Relaxed surfaces of La3Lu2Al3O12 (Ia-3d)

Miller indices refer to the conventional cell with roughly a = 12.8 Å. A slab's termination, or an adsorbate's site, needn't be the most stable one. Unless it was free, the lattice is the bulk crystal's, which may come from another functional.

A (100) slab with Al2La10Lu4O26 beyond the crystal's formula (Al44La52Lu32O194, net moment 2.9 μB), relaxed in r2SCAN:
322
Lattice="18.2452 0 0 0 18.2452 0 0 0 29.4097" pbc="T T F"
O 5.115 14.371 7.786
La 6.773 15.903 8.391
La 15.95 15.969 8.446
La 6.845 6.829 8.451
La 15.973 6.855 8.457
O 8.048 4.867 8.736
O 17.931 5.646 8.733
O 13.995 8.038 8.741
O 5.661 8.791 8.746
O 17.129 14 8.726
O 4.854 17.287 8.743
O 14.76 17.938 8.736
O 8.815 14.722 8.759
O 14.917 2.768 9.246
O 2.761 5.798 9.247
O 16.997 10.924 9.244
O 1.773 17.033 9.239
O 7.891 1.793 9.261
O 10.918 7.883 9.252
O 5.804 11.847 9.288
O 11.885 14.918 9.258
O 11.063 0.675 9.643
O 0.686 1.968 9.648
O 3.86 2.603 9.648
O 11.721 3.858 9.644
O 1.976 9.829 9.642
O 9.8 11.083 9.658
O 12.975 11.723 9.65
O 2.566 13.007 9.655
Al 16.983 12.609 9.848
Lu 4.586 13.568 9.803
Al 3.462 17.036 9.829
La 5.637 1.115 9.876
Al 14.924 1.084 9.853
La 17.171 3.424 9.886
Al 7.873 3.475 9.856
La 10.266 5.627 9.883
Al 1.077 5.817 9.851
Al 12.602 7.871 9.857
La 3.414 8.051 9.876
Al 5.824 10.175 9.873
La 14.748 10.268 9.888
La 8.016 12.587 9.897
La 1.131 14.767 9.859
Al 10.199 14.917 9.865
La 12.529 17.168 9.888
Lu 9.072 0.151 10.035
Lu 13.698 4.372 10.034
Lu 4.368 4.576 10.033
Lu 9.31 9.102 10.041
Lu 18.24 9.341 10.038
Lu 13.49 13.701 10.041
Lu 0.171 18.235 10.033
O 15.538 5.589 10.284
O 5.582 6.41 10.285
O 8.109 7.257 10.286
O 16.399 8.115 10.287
O 14.695 15.541 10.285
O 17.215 16.394 10.277
O 7.236 17.24 10.311
O 6.45 14.671 10.36
O 3.504 15.408 10.546
O 16.54 1.058 10.597
O 6.253 3.522 10.589
O 12.63 6.251 10.593
O 1.048 7.441 10.58
O 7.436 10.143 10.622
O 15.366 12.629 10.594
O 10.172 16.537 10.605
O 3.732 0.102 11.038
O 13.586 0.799 11.02
O 9.208 3.764 11.026
O 0.792 4.486 11.023
O 12.885 9.206 11.026
O 4.48 9.89 11.03
O 0.072 12.901 11.009
O 9.936 13.589 11.051
La 2.284 2.272 11.338
La 11.382 2.269 11.326
La 2.364 11.428 11.327
La 11.388 11.415 11.35
Al 6.844 6.835 11.512
Al 15.967 6.85 11.512
Al 6.853 15.965 11.516
Al 15.96 15.964 11.51
O 4.46 12.843 11.89
O 0.858 0.116 11.967
O 9.237 0.864 11.962
O 13.565 3.689 11.967
O 3.685 4.439 11.966
O 9.999 9.242 11.973
O 0.127 10.004 11.975
O 12.816 13.567 11.978
O 6.309 1.119 12.389
O 16.493 3.455 12.381
O 10.231 6.313 12.38
O 3.449 7.364 12.375
O 15.436 10.232 12.382
O 7.393 12.564 12.39
O 1.111 15.435 12.361
O 12.576 16.49 12.386
O 7.194 5.519 12.641
O 17.282 6.495 12.64
O 14.65 7.197 12.64
O 6.492 8.146 12.644
O 16.315 14.648 12.638
O 5.529 16.325 12.649
O 15.612 17.281 12.64
O 8.17 15.619 12.665
La 3.453 14.792 13.006
Lu 4.521 -0.001 13.082
Lu 13.681 0.038 13.082
Al 7.933 1.147 13.14
La 17.133 1.147 13.091
La 5.675 3.408 13.084
Al 14.873 3.414 13.141
Lu 9.122 4.52 13.085
Lu 0.04 4.566 13.082
Al 3.41 5.747 13.14
La 12.534 5.673 13.087
Al 10.27 7.932 13.144
La 1.152 8.017 13.082
Lu 4.568 9.149 13.086
Lu 13.642 9.123 13.084
La 8.01 10.284 13.099
Al 17.059 10.275 13.141
Al 5.738 12.541 13.082
La 14.798 12.538 13.095
Lu 0.011 13.642 13.067
Lu 9.164 13.688 13.113
Al 1.152 17.048 13.137
La 10.265 17.12 13.104
Al 12.533 14.872 13.157
O 11.747 0.959 13.536
O 3.603 1.941 13.543
O 0.953 2.626 13.542
O 11.061 3.607 13.535
O 2.632 10.065 13.542
O 12.728 11.06 13.547
O 1.943 12.716 13.518
O 10.082 11.744 13.55
O 14.847 1.763 13.806
O 7.962 2.797 13.806
O 1.762 5.725 13.808
O 11.92 7.957 13.808
O 5.719 10.891 13.778
O 17.082 11.924 13.805
O 10.891 14.846 13.826
O 2.799 17.082 13.797
O 14.505 4.729 14.286
O 4.725 5.381 14.285
O 8.954 8.293 14.287
O 17.424 8.958 14.286
O 5.378 13.844 14.255
O 13.853 14.502 14.298
O 18.083 17.421 14.287
O 8.303 18.085 14.289
Al 2.279 2.282 14.708
Al 11.405 2.282 14.702
La 6.842 6.836 14.705
La 15.965 6.846 14.705
Al 2.28 11.4 14.692
Al 11.403 11.4 14.717
La 6.842 15.963 14.705
La 15.965 15.959 14.705
O 17.424 4.729 15.123
O 8.959 5.381 15.125
O 4.73 8.293 15.123
O 14.505 8.958 15.123
O 18.076 14.502 15.112
O 13.846 17.421 15.123
O 5.381 18.085 15.121
O 8.306 13.844 15.154
O 17.082 1.763 15.604
O 5.722 2.797 15.604
O 11.921 5.725 15.602
O 1.764 7.957 15.602
O 7.965 10.891 15.631
O 14.847 11.924 15.604
O 2.793 14.846 15.583
O 10.884 17.082 15.612
O 1.937 0.959 15.874
O 10.081 1.941 15.867
O 12.731 2.626 15.868
O 2.622 3.607 15.874
O 11.052 10.065 15.868
O 0.956 11.06 15.862
O 3.602 11.744 15.859
O 11.74 12.716 15.892
Lu 0.003 0.038 16.328
Lu 9.163 -0.001 16.328
Al 5.751 1.147 16.27
La 14.797 1.147 16.319
La 8.008 3.408 16.326
Al 17.056 3.414 16.268
Lu 4.562 4.52 16.325
Lu 13.644 4.566 16.328
La 1.15 5.673 16.322
Al 10.274 5.747 16.269
Al 3.414 7.932 16.266
La 12.532 8.017 16.327
Lu 0.042 9.123 16.326
Lu 9.116 9.149 16.323
La 5.674 10.284 16.31
Al 14.87 10.275 16.269
Al 7.946 12.541 16.328
La 17.131 12.538 16.315
Lu 13.673 13.642 16.343
Lu 4.52 13.688 16.297
Al 1.151 14.872 16.253
Al 12.532 17.048 16.273
La 3.419 17.12 16.306
La 10.23 14.792 16.404
O 5.514 15.619 16.745
O 6.49 5.519 16.769
O 14.647 6.495 16.769
O 17.279 7.197 16.77
O 7.192 8.146 16.766
O 15.614 14.648 16.772
O 8.155 16.325 16.761
O 16.317 17.281 16.77
O 7.375 1.119 17.021
O 15.436 3.455 17.029
O 3.452 6.313 17.03
O 10.235 7.364 17.035
O 16.493 10.232 17.028
O 6.291 12.564 17.02
O 12.573 15.435 17.048
O 1.107 16.49 17.024
O 12.826 0.116 17.443
O 4.447 0.864 17.447
O 0.119 3.689 17.443
O 9.999 4.439 17.443
O 3.685 9.242 17.437
O 13.557 10.004 17.435
O 0.868 13.567 17.432
O 9.224 12.843 17.52
Al 6.84 6.835 17.898
Al 15.962 6.85 17.898
Al 6.831 15.965 17.894
Al 15.969 15.964 17.9
La 2.302 2.269 18.083
La 11.4 2.272 18.072
La 2.296 11.415 18.06
La 11.32 11.428 18.082
O 9.952 0.102 18.372
O 0.098 0.799 18.389
O 4.476 3.764 18.383
O 12.891 4.486 18.386
O 0.799 9.206 18.383
O 9.204 9.89 18.38
O 13.612 12.901 18.401
O 3.748 13.589 18.358
O 15.389 1.058 18.813
O 7.431 3.522 18.821
O 1.054 6.251 18.817
O 12.636 7.441 18.83
O 6.248 10.143 18.787
O 16.563 12.629 18.816
O 3.512 16.537 18.804
O 10.18 15.408 18.863
O 7.233 14.671 19.05
O 16.391 5.589 19.126
O 8.102 6.41 19.125
O 5.575 7.257 19.124
O 15.53 8.115 19.122
O 17.234 15.541 19.125
O 14.714 16.394 19.132
O 6.448 17.24 19.098
Lu 4.612 0.151 19.375
Lu 18.231 4.372 19.376
Lu 9.315 4.576 19.377
Lu 4.374 9.102 19.368
Lu 13.69 9.341 19.371
Lu 0.194 13.701 19.369
Lu 13.513 18.235 19.376
La 8.047 1.115 19.533
La 14.758 3.424 19.524
La 3.418 5.627 19.527
La 10.27 8.051 19.534
Al 7.86 10.175 19.537
La 17.181 10.268 19.521
La 5.668 12.587 19.512
Al 3.485 14.917 19.545
La 1.155 17.168 19.522
Al 17.005 1.084 19.556
Al 5.811 3.475 19.554
Al 12.607 5.817 19.559
Al 1.082 7.871 19.553
Al 14.946 12.609 19.562
Lu 9.098 13.568 19.607
La 12.552 14.767 19.55
Al 10.221 17.036 19.581
O 2.621 0.675 19.767
O 12.998 1.968 19.761
O 9.824 2.603 19.762
O 1.963 3.858 19.766
O 11.708 9.829 19.768
O 3.884 11.083 19.751
O 0.709 11.723 19.759
O 11.117 13.007 19.755
O 5.793 1.793 20.149
O 7.88 11.847 20.122
O 17.012 2.768 20.163
O 10.923 5.798 20.163
O 2.766 7.883 20.158
O 14.932 10.924 20.166
O 1.798 14.918 20.152
O 11.911 17.033 20.17
O 5.636 4.867 20.674
O 13.998 5.646 20.676
O 17.934 8.038 20.669
O 8.023 8.791 20.663
O 14.8 14 20.684
O 4.869 14.722 20.65
O 8.83 17.287 20.667
O 17.169 17.938 20.674
La 6.839 6.829 20.958
La 15.956 6.855 20.953
La 6.911 15.903 21.019
La 15.979 15.969 20.964
O 8.569 14.371 21.623

A (100) slab with Al2La10Lu4O22 beyond the crystal's formula (Al44La52Lu32O190), relaxed in r2SCAN:
318
Lattice="18.2452 0 0 0 18.2452 0 0 0 28.5413" pbc="T T F"
La 7.016 6.732 7.903
La 16.093 6.794 7.901
La 15.947 15.948 8.023
La 6.834 15.995 8
O 8.168 4.786 8.29
O 17.976 5.604 8.308
O 17.177 14 8.305
O 8.813 14.808 8.314
O 4.861 17.15 8.289
O 14.771 17.919 8.319
O 6.493 8.976 8.446
O 14.211 7.937 8.591
O 7.91 1.753 8.812
O 14.9 2.737 8.822
O 17.021 10.937 8.828
O 5.787 11.932 8.806
O 11.89 14.924 8.792
O 1.788 17.013 8.808
O 2.744 5.748 8.853
O 9.651 11.001 9.146
O 11.095 0.679 9.218
O 0.695 1.968 9.2
O 3.894 2.598 9.198
O 11.699 3.848 9.204
O 2.009 9.779 9.194
O 12.964 11.692 9.193
O 2.585 12.994 9.204
La 5.642 1.145 9.433
Al 14.931 1.063 9.434
Al 7.911 3.431 9.406
La 17.163 3.391 9.433
La 14.772 10.329 9.43
Al 17.003 12.62 9.425
La 1.137 14.766 9.45
Al 10.219 14.939 9.416
Al 3.472 17.006 9.411
Lu 13.681 4.345 9.549
Lu 4.466 4.597 9.48
La 10.209 5.605 9.487
Al 1.087 5.783 9.457
La 3.398 7.953 9.476
Lu 8.672 9.17 9.509
Al 5.865 10.29 9.477
La 8.025 12.643 9.471
La 12.545 17.168 9.46
Lu 9.116 0.153 9.6
Lu 0.021 9.327 9.569
Lu 4.561 13.536 9.571
Lu 13.449 13.685 9.614
Lu 0.19 18.235 9.598
O 15.557 5.534 9.772
O 5.577 6.48 9.844
O 16.588 8.014 9.765
O 6.412 14.72 9.841
O 7.262 17.226 9.849
O 14.692 15.515 9.859
O 17.214 16.394 9.85
O 8.177 7.083 9.992
O 6.3 3.492 10.147
Al 13.42 7.648 10.134
O 15.367 12.636 10.138
O 16.55 1.054 10.171
O 12.486 6.212 10.194
O 1.1 7.404 10.214
O 3.492 15.394 10.161
O 10.199 16.535 10.188
O 4.486 9.856 10.508
O 7.321 10.438 10.479
O 3.764 0.093 10.576
O 13.597 0.797 10.602
O 9.23 3.747 10.6
O 0.759 4.467 10.624
O 0.087 12.883 10.597
O 9.948 13.574 10.559
O 12.9 9.247 10.661
La 11.291 11.217 10.756
La 2.309 2.327 10.851
La 11.394 2.268 10.879
Al 16.064 6.799 10.946
La 2.305 11.4 10.861
Al 6.819 6.781 11.089
Al 6.851 15.968 11.078
Al 15.956 15.962 11.079
O 9.86 9.144 11.366
O 0.868 0.133 11.533
O 9.238 0.858 11.534
O 13.554 3.715 11.523
O 3.732 4.468 11.461
O 0.128 9.975 11.536
O 4.452 12.817 11.499
O 12.816 13.566 11.553
O 14.514 7.319 11.671
O 6.313 1.093 11.939
O 3.461 7.379 11.947
O 1.093 15.442 11.946
O 16.49 3.468 11.951
O 10.202 6.267 11.989
O 15.439 10.233 11.951
O 7.386 12.697 12.004
O 12.593 16.503 11.957
O 17.185 6.472 12.245
O 6.499 8.125 12.218
O 16.314 14.642 12.204
O 8.178 15.627 12.2
O 5.531 16.31 12.205
O 15.611 17.281 12.208
O 7.147 5.469 12.253
Lu 4.519 -0.002 12.632
La 17.13 1.156 12.647
La 5.672 3.409 12.62
Al 10.225 7.937 12.63
Lu 4.607 9.159 12.612
La 14.796 12.562 12.643
Lu 0.006 13.639 12.649
Lu 9.213 13.703 12.637
La 3.409 14.809 12.639
Lu 13.687 0.054 12.655
Al 7.926 1.127 12.71
Al 14.867 3.444 12.688
Lu 9.076 4.491 12.669
Lu 0.027 4.554 12.654
La 12.409 5.594 12.707
Al 3.432 5.736 12.665
La 1.204 8.03 12.655
Lu 13.622 9.22 12.724
La 8.058 10.329 12.743
Al 17.06 10.268 12.696
Al 5.756 12.576 12.691
Al 12.551 14.882 12.712
Al 1.141 17.065 12.7
La 10.279 17.139 12.668
O 11.746 0.956 13.115
O 3.59 1.938 13.077
O 0.937 2.646 13.126
O 11.046 3.598 13.126
O 2.644 10.079 13.095
O 12.728 11.079 13.135
O 10.092 11.725 13.075
O 1.953 12.73 13.092
O 1.771 5.727 13.339
O 11.906 7.965 13.304
O 5.723 10.916 13.334
O 14.839 1.802 13.374
O 7.955 2.767 13.383
O 17.09 11.907 13.377
O 10.912 14.865 13.392
O 2.792 17.088 13.359
O 14.526 4.826 13.802
O 4.711 5.365 13.842
O 17.397 8.917 13.846
O 18.071 17.436 13.847
O 8.986 8.329 13.862
O 5.335 13.86 13.854
O 13.866 14.51 13.859
O 8.305 18.067 13.863
Al 2.282 2.269 14.254
Al 11.402 2.269 14.287
La 6.842 6.843 14.271
La 15.965 6.838 14.271
Al 2.295 11.414 14.263
Al 11.389 11.414 14.279
La 6.842 15.947 14.271
La 15.965 15.971 14.271
O 17.403 4.826 14.739
O 8.973 5.365 14.7
O 4.698 8.329 14.679
O 14.532 8.917 14.695
O 8.349 13.86 14.687
O 18.064 14.51 14.682
O 13.858 17.436 14.695
O 5.379 18.067 14.678
O 2.772 14.865 15.149
O 17.09 1.802 15.168
O 5.729 2.767 15.158
O 11.913 5.727 15.203
O 1.778 7.965 15.237
O 7.961 10.916 15.208
O 14.839 11.907 15.164
O 10.892 17.088 15.182
O 1.938 0.956 15.427
O 12.747 2.646 15.416
O 2.638 3.598 15.415
O 11.04 10.079 15.446
O 0.956 11.079 15.406
O 11.731 12.73 15.449
O 10.094 1.938 15.465
O 3.592 11.725 15.467
Al 5.758 1.127 15.831
La 1.275 5.594 15.834
Lu 0.062 9.22 15.817
La 5.625 10.329 15.798
Al 14.869 10.268 15.846
Al 1.133 14.882 15.829
Al 12.543 17.065 15.841
Lu 9.164 -0.002 15.91
Lu 18.242 0.054 15.886
La 14.8 1.156 15.894
La 8.011 3.409 15.922
Al 17.062 3.444 15.853
Lu 4.608 4.491 15.872
Lu 13.656 4.554 15.887
Al 10.252 5.736 15.876
Al 3.459 7.937 15.911
La 12.48 8.03 15.887
Lu 9.077 9.159 15.93
Al 7.928 12.576 15.85
La 17.133 12.562 15.898
Lu 13.678 13.639 15.893
Lu 4.471 13.703 15.904
La 10.275 14.809 15.902
La 3.404 17.139 15.874
O 6.537 5.469 16.289
O 14.744 6.472 16.296
O 7.185 8.125 16.323
O 15.615 14.642 16.337
O 5.505 15.627 16.341
O 8.153 16.31 16.336
O 16.318 17.281 16.333
O 6.298 12.697 16.537
O 7.371 1.093 16.603
O 15.439 3.468 16.591
O 3.482 6.267 16.552
O 10.223 7.379 16.595
O 16.49 10.233 16.591
O 12.591 15.442 16.595
O 1.091 16.503 16.584
O 17.415 7.319 16.87
O 12.816 0.133 17.008
O 4.446 0.858 17.008
O 0.129 3.715 17.018
O 13.555 9.975 17.005
O 9.232 12.817 17.042
O 0.868 13.566 16.989
O 9.952 4.468 17.081
O 3.824 9.144 17.175
Al 6.865 6.781 17.452
Al 6.833 15.968 17.463
Al 15.973 15.962 17.463
Al 15.865 6.799 17.595
La 2.29 2.268 17.662
La 11.375 2.327 17.69
La 11.379 11.4 17.68
La 2.392 11.217 17.785
O 0.087 0.797 17.939
O 4.454 3.747 17.942
O 12.925 4.467 17.917
O 0.783 9.247 17.88
O 13.597 12.883 17.944
O 9.92 0.093 17.965
O 9.198 9.856 18.033
O 3.736 13.574 17.983
O 6.362 10.438 18.062
O 1.198 6.212 18.348
O 12.584 7.404 18.327
O 15.379 1.054 18.37
O 7.384 3.492 18.394
Al 0.263 7.648 18.407
O 16.563 12.636 18.403
O 10.192 15.394 18.38
O 3.485 16.535 18.354
O 5.507 7.083 18.549
O 8.106 6.48 18.698
O 7.272 14.72 18.7
O 17.237 15.515 18.682
O 14.715 16.394 18.691
O 6.422 17.226 18.692
O 16.372 5.534 18.769
O 15.341 8.014 18.777
Lu 4.568 0.153 18.941
Lu 0.235 13.685 18.927
Lu 13.494 18.235 18.943
Lu 0.002 4.345 18.992
Lu 5.012 9.17 19.033
Lu 13.663 9.327 18.973
Lu 9.123 13.536 18.97
La 8.042 1.145 19.109
Al 16.998 1.063 19.107
Al 5.773 3.431 19.135
La 14.766 3.391 19.108
Lu 9.218 4.597 19.061
La 3.475 5.605 19.054
Al 12.597 5.783 19.084
La 10.286 7.953 19.065
Al 7.819 10.29 19.065
La 17.157 10.329 19.111
La 5.659 12.643 19.07
Al 14.927 12.62 19.116
La 12.547 14.766 19.091
Al 3.465 14.939 19.126
Al 10.212 17.006 19.13
La 1.139 17.168 19.081
O 2.589 0.679 19.323
O 12.988 1.968 19.341
O 9.789 2.598 19.343
O 1.985 3.848 19.338
O 11.675 9.779 19.347
O 0.72 11.692 19.349
O 11.099 12.994 19.337
O 4.033 11.001 19.396
O 5.774 1.753 19.729
O 17.029 2.737 19.719
O 10.94 5.748 19.688
O 14.908 10.937 19.713
O 7.897 11.932 19.735
O 1.794 14.924 19.749
O 11.896 17.013 19.734
O 17.718 7.937 19.95
O 7.19 8.976 20.096
O 13.953 5.604 20.233
O 14.752 14 20.236
O 4.871 14.808 20.227
O 17.158 17.919 20.222
O 5.516 4.786 20.251
O 8.822 17.15 20.252
La 15.982 15.948 20.518
La 6.85 15.995 20.541
La 6.668 6.732 20.639
La 15.836 6.794 20.64

A (100) slab with Al2La10Lu4O22 beyond the crystal's formula (Al44La52Lu32O190, net moment 4 μB), relaxed in r2SCAN:
318
Lattice="18.2452 0 0 0 18.2452 0 0 0 28.5413" pbc="T T F"
La 7.027 6.747 7.931
La 16.122 6.814 7.886
La 15.946 15.948 8.026
La 6.835 15.998 8.009
O 8.151 4.79 8.265
O 17.987 5.53 8.316
O 17.176 14.009 8.311
O 8.812 14.807 8.315
O 4.868 17.158 8.291
O 14.77 17.915 8.326
O 6.517 8.986 8.43
O 14.211 7.97 8.614
O 7.91 1.758 8.802
O 14.898 2.723 8.844
O 2.77 5.738 8.822
O 17.026 10.963 8.849
O 5.798 11.931 8.8
O 11.892 14.924 8.791
O 1.792 17.015 8.806
O 9.66 11.002 9.147
O 11.104 0.688 9.213
O 0.699 1.964 9.209
O 3.896 2.596 9.212
O 11.714 3.873 9.193
O 2.006 9.769 9.191
O 12.966 11.687 9.206
O 2.58 12.99 9.196
La 5.643 1.143 9.447
Al 14.936 1.057 9.447
Al 7.915 3.436 9.397
La 17.156 3.415 9.427
Al 1.1 5.752 9.436
La 14.797 10.306 9.433
Al 16.998 12.634 9.44
La 1.136 14.77 9.446
Al 10.221 14.943 9.415
Al 3.474 17.005 9.412
Lu 13.726 4.387 9.488
Lu 4.444 4.581 9.547
La 10.242 5.6 9.485
La 3.365 7.96 9.482
Lu 8.685 9.192 9.538
Lu 18.233 9.284 9.465
Al 5.871 10.291 9.472
La 8.032 12.651 9.48
La 12.551 17.165 9.46
Lu 9.129 0.17 9.607
Lu 4.553 13.52 9.579
Lu 13.452 13.678 9.618
Lu 0.185 18.236 9.598
O 15.591 5.527 9.845
O 5.593 6.466 9.796
O 6.408 14.721 9.838
O 7.271 17.229 9.849
O 16.548 8.044 9.864
O 14.69 15.517 9.861
O 17.215 16.391 9.852
O 8.176 7.084 9.966
O 6.305 3.502 10.139
O 16.552 1.038 10.184
O 12.482 6.234 10.193
O 1.11 7.376 10.19
Al 13.438 7.658 10.153
O 15.365 12.654 10.156
O 3.5 15.389 10.154
O 10.197 16.543 10.179
O 4.495 9.842 10.492
O 7.322 10.438 10.485
O 3.769 0.087 10.581
O 13.595 0.787 10.609
O 9.239 3.763 10.578
O 0.795 4.455 10.636
O 0.091 12.901 10.602
O 9.947 13.582 10.561
O 12.9 9.248 10.689
La 11.319 11.221 10.773
La 2.245 11.391 10.847
La 2.288 2.307 10.867
La 11.45 2.28 10.864
Al 16.061 6.796 10.988
Al 6.821 6.774 11.079
Al 6.853 15.968 11.078
Al 15.956 15.961 11.079
O 9.854 9.144 11.377
O 0.874 0.133 11.531
O 9.245 0.871 11.536
O 13.57 3.733 11.487
O 3.731 4.466 11.496
O 0.116 9.959 11.48
O 4.447 12.808 11.504
O 12.806 13.559 11.553
O 14.499 7.302 11.731
O 6.315 1.098 11.939
O 3.461 7.373 11.941
O 1.099 15.445 11.944
O 16.504 3.458 11.959
O 10.2 6.271 11.978
O 15.424 10.242 11.957
O 7.387 12.697 12.004
O 12.589 16.498 11.955
O 7.144 5.466 12.239
O 6.493 8.115 12.201
O 16.316 14.645 12.208
O 8.18 15.625 12.199
O 5.535 16.311 12.205
O 15.608 17.278 12.211
O 17.206 6.467 12.276
La 17.124 1.157 12.645
La 5.669 3.4 12.645
Al 10.228 7.934 12.643
La 1.169 8.022 12.614
Lu 4.596 9.162 12.6
La 14.8 12.556 12.644
Lu 9.215 13.705 12.641
La 3.405 14.803 12.638
Lu 4.52 18.239 12.637
Lu 13.689 0.048 12.662
Al 7.931 1.129 12.708
Al 14.868 3.446 12.667
Lu 0.035 4.546 12.662
Lu 9.086 4.491 12.654
La 12.435 5.605 12.692
Al 3.426 5.745 12.693
Lu 13.622 9.221 12.749
Al 17.065 10.267 12.657
Al 5.755 12.574 12.689
Lu 0.004 13.646 12.654
Al 12.548 14.878 12.711
Al 1.144 17.066 12.699
La 10.284 17.143 12.665
La 8.063 10.335 12.757
O 11.746 0.951 13.107
O 3.601 1.936 13.094
O 0.948 2.635 13.13
O 11.05 3.596 13.109
O 2.637 10.083 13.075
O 12.719 11.084 13.14
O 10.086 11.725 13.089
O 1.952 12.737 13.09
O 11.899 7.968 13.318
O 5.727 10.911 13.33
O 14.834 1.803 13.361
O 7.954 2.772 13.38
O 1.77 5.729 13.354
O 17.097 11.903 13.359
O 10.91 14.866 13.393
O 2.794 17.088 13.361
O 14.522 4.815 13.794
O 17.402 8.924 13.819
O 18.073 17.433 13.844
O 4.715 5.37 13.859
O 8.979 8.328 13.869
O 5.338 13.859 13.853
O 13.865 14.512 13.855
O 8.302 18.068 13.859
Al 2.296 11.414 14.25
Al 2.285 2.267 14.268
Al 11.398 2.267 14.273
La 6.842 6.845 14.271
La 15.965 6.836 14.271
Al 11.388 11.414 14.292
La 6.842 15.943 14.271
La 15.965 15.97 14.271
O 17.407 4.815 14.747
O 8.968 5.37 14.683
O 4.705 8.328 14.672
O 14.527 8.924 14.722
O 8.346 13.859 14.688
O 18.064 14.512 14.686
O 13.856 17.433 14.698
O 5.381 18.068 14.682
O 2.774 14.866 15.148
O 17.095 1.803 15.18
O 5.729 2.772 15.161
O 11.914 5.729 15.187
O 1.785 7.968 15.223
O 7.957 10.911 15.212
O 14.832 11.903 15.183
O 10.89 17.088 15.181
O 1.938 0.951 15.434
O 10.083 1.936 15.447
O 12.735 2.635 15.411
O 2.634 3.596 15.433
O 0.965 11.084 15.401
O 11.047 10.083 15.466
O 3.598 11.725 15.453
O 11.732 12.737 15.451
Al 5.753 1.129 15.833
La 1.249 5.605 15.849
Al 10.257 5.745 15.848
Lu 0.061 9.221 15.792
La 5.621 10.335 15.784
Al 1.135 14.878 15.831
Al 12.54 17.066 15.842
Lu 18.24 0.048 15.879
La 14.805 1.157 15.896
La 8.014 3.4 15.896
Al 17.061 3.446 15.874
Lu 4.598 4.491 15.888
Lu 13.649 4.546 15.88
Al 3.456 7.934 15.899
La 12.515 8.022 15.927
Lu 9.088 9.162 15.941
Al 14.864 10.267 15.884
Al 7.929 12.574 15.852
La 17.129 12.556 15.897
Lu 13.68 13.646 15.887
Lu 4.469 13.705 15.9
La 10.279 14.803 15.904
La 3.399 17.143 15.876
Lu 9.164 18.239 15.904
O 6.54 5.466 16.302
O 14.724 6.467 16.266
O 7.191 8.115 16.341
O 15.613 14.645 16.334
O 5.504 15.625 16.343
O 8.149 16.311 16.337
O 16.321 17.278 16.33
O 6.297 12.697 16.538
O 7.369 1.098 16.602
O 15.425 3.458 16.582
O 3.484 6.271 16.563
O 10.223 7.373 16.601
O 16.505 10.242 16.585
O 12.585 15.445 16.598
O 1.095 16.498 16.587
O 17.43 7.302 16.811
O 12.81 0.133 17.01
O 4.439 0.871 17.006
O 9.953 4.466 17.045
O 9.237 12.808 17.038
O 0.878 13.559 16.988
O 0.114 3.733 17.054
O 13.568 9.959 17.062
O 3.83 9.144 17.164
Al 6.863 6.774 17.462
Al 6.831 15.968 17.464
Al 15.973 15.961 17.462
Al 15.868 6.796 17.553
La 2.234 2.28 17.678
La 11.396 2.307 17.675
La 11.439 11.391 17.694
La 2.365 11.221 17.768
O 0.088 0.787 17.933
O 12.889 4.455 17.905
O 0.784 9.248 17.852
O 13.593 12.901 17.939
O 9.914 0.087 17.961
O 4.445 3.763 17.964
O 9.189 9.842 18.049
O 3.737 13.582 17.98
O 6.362 10.438 18.056
O 1.201 6.234 18.348
O 15.377 1.038 18.357
O 7.379 3.502 18.402
O 12.574 7.376 18.351
Al 0.246 7.658 18.388
O 16.564 12.654 18.386
O 10.184 15.389 18.388
O 3.487 16.543 18.362
O 5.508 7.084 18.576
O 16.339 5.527 18.696
O 8.091 6.466 18.745
O 15.381 8.044 18.677
O 7.276 14.721 18.704
O 17.239 15.517 18.68
O 14.714 16.391 18.69
O 6.412 17.229 18.692
Lu 4.555 0.17 18.934
Lu 0.231 13.678 18.923
Lu 13.499 18.236 18.943
Lu 9.24 4.581 18.994
Lu 4.999 9.192 19.003
Lu 9.131 13.52 18.962
La 8.041 1.143 19.094
Al 16.993 1.057 19.094
Al 5.769 3.436 19.144
La 14.773 3.415 19.114
Lu 18.203 4.387 19.053
La 3.442 5.6 19.057
Al 12.583 5.752 19.105
La 10.319 7.96 19.059
Lu 13.696 9.284 19.077
Al 7.813 10.291 19.07
La 17.132 10.306 19.108
Al 14.931 12.634 19.101
La 5.652 12.651 19.061
La 12.548 14.77 19.095
Al 3.463 14.943 19.126
Al 10.21 17.005 19.13
La 1.133 17.165 19.081
O 2.58 0.688 19.328
O 12.985 1.964 19.333
O 9.788 2.596 19.329
O 1.97 3.873 19.349
O 0.718 11.687 19.336
O 11.103 12.99 19.345
O 11.678 9.769 19.35
O 4.024 11.002 19.395
O 5.774 1.758 19.739
O 17.031 2.723 19.697
O 10.914 5.738 19.719
O 14.903 10.963 19.693
O 7.886 11.931 19.741
O 11.892 17.015 19.735
O 1.792 14.924 19.75
O 17.718 7.97 19.927
O 7.167 8.986 20.112
O 13.942 5.53 20.225
O 14.753 14.009 20.23
O 4.872 14.807 20.227
O 17.159 17.915 20.215
O 5.533 4.79 20.277
O 8.816 17.158 20.25
La 15.983 15.948 20.515
La 6.849 15.998 20.532
La 6.657 6.747 20.61
La 15.807 6.814 20.655
